Relaxed structures from a DFT study of the aqueous cleavage of the Si-O bond of Si(OSiH3)(OH)2-OSiH3 (a cluster model of SiO2) by HF; 2 further explicit waters

They can include metastable forms and fragments. Learned potentials proposed many of the starting structures.

The reactants' complex (1 F, 13 H, 6 O and 3 Si atoms, singlet), relaxed in B3LYP-D4 in a continuum of water:
23
pbc="F F F"
O 1.609 -0.433 -0.079
Si 0.714 0.833 0.482
O 0.624 0.863 2.102
O -0.742 0.64 -0.19
Si -1.78 0.178 -1.38
O 1.384 2.241 0.05
Si 1.674 3.357 -1.129
F -0.638 -1.222 3.201
O -1.54 -2.619 1.485
O 0.341 -2.878 -0.368
H 2.533 -0.518 0.203
H -0.869 -2.72 0.745
H -1.035 -0.495 -2.471
H -2.467 1.38 -1.906
H -2.774 -0.756 -0.801
H 2.9 2.98 -1.872
H 1.863 4.673 -0.478
H 0.522 3.409 -2.06
H 0.182 0.106 2.554
H -2.322 -2.206 1.084
H -1.04 -1.824 2.447
H 0.846 -2.034 -0.34
H 0.017 -2.954 -1.279

The products' complex (1 F, 13 H, 6 O and 3 Si atoms, singlet), relaxed in B3LYP-D4 in a continuum of water:
23
pbc="F F F"
O 0.093 0.833 3.038
Si 1.222 0.289 2.02
O 1.619 1.311 0.827
O 0.844 -1.174 1.443
Si 0.942 -2.31 0.251
O 0.316 0.743 -1.418
Si 0.843 0.32 -2.933
F 2.537 0.139 2.936
O -2.268 1.39 1.966
O -2.14 0.148 -0.523
H -0.806 1.067 2.663
H 1.184 1.16 -0.056
H -0.367 -2.399 -0.435
H 1.27 -3.61 0.881
H 1.999 -1.942 -0.72
H 0.521 -1.099 -3.225
H 0.214 1.178 -3.969
H 2.308 0.525 -2.93
H -0.618 0.541 -1.141
H -2.267 0.97 1.074
H -2.369 2.34 1.798
H -2.87 0.398 -1.114
H -2.206 -0.817 -0.435

An intermediate (1 F, 13 H, 6 O and 3 Si atoms, singlet), relaxed in B3LYP-D4 in a continuum of water:
23
pbc="F F F"
O 0.488 -1.247 1.53
Si 0.794 -0.264 0.215
O 0.787 1.412 0.405
O 1.029 -0.901 -1.307
Si 2.302 -1.376 -2.231
O -0.969 -0.219 -0.118
Si -1.687 -0.539 -1.582
F 2.5 -0.303 0.532
O -2.391 0.512 1.738
O -1.029 2.621 2.035
H 1.285 -1.478 2.029
H 1.667 1.768 0.599
H 1.747 -1.831 -3.529
H 3.036 -2.5 -1.601
H 3.241 -0.254 -2.476
H -1.186 0.348 -2.656
H -3.13 -0.256 -1.372
H -1.546 -1.958 -1.983
H -0.298 2.273 1.459
H -1.776 0.126 0.917
H -2.317 -0.099 2.493
H -0.63 2.764 2.907
H -1.915 1.397 1.996

An intermediate (1 F, 13 H, 6 O and 3 Si atoms, singlet), relaxed in B3LYP-D4 in a continuum of water:
23
pbc="F F F"
O -1.293 -0.703 -1.555
Si -0.354 -0.95 -0.211
O -0.939 -0.531 1.297
O 1.257 -1.302 -0.355
Si 2.23 -2.632 -0.322
O 0.196 0.845 -0.403
Si 1.808 1.365 -0.414
F -0.811 -2.581 -0.044
O -1.607 2.601 -0.507
O -2.561 1.643 1.809
H -1.828 -1.47 -1.806
H -1.332 -1.276 1.776
H 3.62 -2.149 -0.494
H 2.109 -3.339 0.976
H 1.888 -3.561 -1.425
H 2.51 0.882 -1.618
H 2.49 0.952 0.827
H 1.695 2.841 -0.461
H -1.963 0.864 1.715
H -0.552 1.569 -0.492
H -2.082 2.375 0.339
H -2.238 2.121 2.589
H -2.243 2.438 -1.221
